Relaxed structures: Pnma YScO3(100) on Immm Na2PtO2(001)

1 cell of YScO3(100) on 3 of Na2PtO2(001), with [001] along [110]; the film is strained by +2.1% and −2.2% in the plane and +0.1% along its normal. The learned potential PET-MAD placed the film on the substrate, for up to three pairs of terminations. DFT then relaxed up to 6 Å on each side of the interface, with the rest of the substrate held and the rest of the film rigid, and the same atoms of each slab alone.

The interface (24 Na, 66 O, 12 Pt, 14 Sc and 14 Y atoms), relaxed in r2SCAN+rVV10:
130
Lattice="3.1359 4.5388 0 -6.2719 4.5388 0 0 0 51.2" pbc="T T F"
Na -0.001 0.01 6.85
Na -3.137 4.548 6.85
Na -0.001 4.549 6.85
O -3.131 2.278 7.021
O 0.005 2.278 7.021
O -3.131 6.817 7.021
Pt -1.564 2.269 8.321
Pt -4.7 6.808 8.321
Pt -1.564 6.808 8.321
O -3.131 2.271 9.653
O 0.005 2.271 9.653
O -3.131 6.81 9.653
Na -3.139 4.54 10.039
Na -0.003 4.54 10.039
Na 3.133 4.54 10.039
Na -1.562 2.269 11.386
Na -4.698 6.808 11.386
Na -1.562 6.808 11.386
O -4.704 4.539 11.741
O -1.568 4.539 11.741
O 1.568 4.539 11.741
Pt 0 0 13.066
Pt -3.136 4.539 13.066
Pt 0 4.539 13.066
O -4.704 4.539 14.39
O -1.568 4.539 14.39
O 1.568 4.539 14.39
Na -1.568 2.269 14.712
Na 1.568 2.269 14.712
Na -1.568 6.808 14.712
Na 0 0 16.095
Na -3.136 4.539 16.095
Na 0 4.539 16.095
O -3.136 2.269 16.417
O 0 2.269 16.417
O -3.136 6.808 16.417
Pt -1.568 2.269 17.741
Pt 1.568 2.269 17.741
Pt -1.568 6.808 17.741
O -3.136 2.272 19.054
O 0.003 2.27 19.06
O -3.137 6.809 19.06
Na -3.143 4.539 19.399
Na -0.012 4.544 19.404
Na 3.134 4.536 19.41
Na -1.571 2.298 20.742
Na -4.7 6.805 20.771
Na -1.555 6.785 20.773
O -4.691 4.466 21.144
O -1.602 4.562 21.127
O 1.556 4.584 21.107
Pt 0.001 4.615 22.438
Pt -3.159 4.509 22.474
Pt 3.11 4.503 22.451
O 1.544 4.656 23.739
Na -1.682 2.418 23.812
O -4.729 4.308 23.756
O -1.523 4.681 23.79
Na 1.278 2.122 23.914
Na -2.301 6.768 23.918
O 0.002 2.759 25.579
O -3.404 5.668 25.645
Y -1.282 4.717 26.098
O -3.205 8.802 26.178
Sc -4.384 4.016 26.3
O -2.582 2.957 26.395
Sc -1.109 1.385 26.494
Y -4.418 7.179 26.872
O 0.515 4.84 27.498
O -1.727 6.614 27.567
O -4.215 4.891 28.157
O -0.366 2.008 28.251
Y -2.947 2.465 28.824
O -4.013 7.703 29.023
Sc -2.806 5.997 29.241
Sc 0.27 3.726 29.312
O -1.718 4.246 29.533
Y -5.917 4.915 29.644
O 0.797 5.416 30.368
O -1.456 7.087 30.376
O 0.102 2.542 31.024
O -3.847 5.402 31.037
Y -1.27 4.92 31.765
O -3.28 8.795 31.788
Sc -1.297 1.439 32.122
Sc -4.433 3.707 32.122
O -2.45 3.156 32.453
Y -4.457 7.033 32.475
O 0.442 4.874 33.219
O -1.878 6.55 33.206
O -0.312 2.011 33.899
O -4.263 4.872 33.886
Y -2.891 2.492 34.629
O -4.019 7.693 34.651
Sc 0.272 3.707 34.981
Sc -2.864 5.974 34.981
O -1.711 4.256 35.314
Y -5.975 4.92 35.337
O 0.856 5.403 36.067
O -1.465 7.076 36.082
O 0.102 2.542 36.747
O -3.847 5.402 36.76
Y -1.27 4.92 37.488
O -3.28 8.795 37.511
Sc -1.297 1.439 37.845
Sc -4.433 3.707 37.845
O -2.45 3.156 38.175
Y -4.457 7.033 38.198
O 0.442 4.874 38.942
O -1.878 6.55 38.929
O -0.291 2.02 39.577
O -4.254 4.892 39.564
Y -2.897 2.484 40.319
O -4.035 7.676 40.454
Sc 0.237 3.691 40.7
Sc -2.871 5.933 40.707
O -1.724 4.237 41.069
Y -5.941 4.963 41.071
O 0.88 5.398 41.72
O -1.477 7.094 41.737
O 0.027 2.444 42.399
O -3.93 5.323 42.416
Y -1.38 4.776 43.343
O -3.172 8.941 43.312
Sc -1.502 1.349 43.492
Sc -4.446 3.477 43.484
Y -4.392 7.2 43.665
O -2.519 3.056 43.943
O 0.565 4.417 44.342
O -2.333 6.521 44.351

The strained slab of Pnma YScO3(100) alone (42 O, 14 Sc and 14 Y atoms), relaxed in r2SCAN+rVV10:
70
Lattice="3.1359 4.5388 0 -6.2719 4.5388 0 0 0 32" pbc="T T F"
O -3.399 5.421 6.632
O -0.019 2.984 6.655
O -3.214 8.886 7.039
Y -1.339 4.745 7.316
Sc -1.091 1.515 7.496
Sc -4.423 3.933 7.499
Y -4.343 7.164 7.649
O -2.565 2.996 7.655
O 0.516 4.968 8.585
O -1.805 6.635 8.561
O -4.255 4.871 9.242
O -0.35 2.014 9.274
Y -2.918 2.449 9.908
O -4.004 7.72 9.916
Sc 0.304 3.722 10.284
Sc -2.857 6.021 10.278
O -1.698 4.278 10.512
Y -5.967 4.928 10.674
O 0.833 5.394 11.406
O -1.474 7.068 11.413
O 0.104 2.544 12.046
O -3.845 5.404 12.059
Y -1.268 4.922 12.787
O -3.278 8.797 12.81
Sc -1.295 1.441 13.143
Sc -4.431 3.709 13.143
O -2.449 3.158 13.474
Y -4.456 7.035 13.496
O 0.443 4.877 14.241
O -1.877 6.552 14.228
O -0.311 2.014 14.921
O -4.262 4.875 14.908
Y -2.89 2.494 15.651
O -4.017 7.696 15.673
Sc 0.273 3.709 16.003
Sc -2.863 5.976 16.003
O -1.71 4.258 16.336
Y -5.974 4.923 16.359
O 0.857 5.405 17.089
O -1.463 7.078 17.104
O 0.104 2.544 17.769
O -3.845 5.404 17.782
Y -1.268 4.922 18.51
O -3.278 8.797 18.533
Sc -1.295 1.441 18.866
Sc -4.431 3.709 18.866
O -2.449 3.158 19.197
Y -4.456 7.035 19.22
O 0.443 4.877 19.963
O -1.877 6.552 19.951
O -0.29 2.022 20.599
O -4.252 4.894 20.586
Y -2.896 2.486 21.341
O -4.033 7.678 21.476
Sc 0.238 3.693 21.721
Sc -2.87 5.935 21.729
O -1.723 4.239 22.091
Y -5.939 4.966 22.093
O 0.881 5.401 22.742
O -1.475 7.096 22.759
O 0.028 2.446 23.42
O -3.928 5.325 23.438
O -3.17 8.943 24.334
Y -1.379 4.778 24.365
Sc -1.501 1.351 24.514
Sc -4.445 3.479 24.506
Y -4.391 7.202 24.687
O -2.517 3.058 24.964
O 0.567 4.419 25.364
O -2.332 6.524 25.373
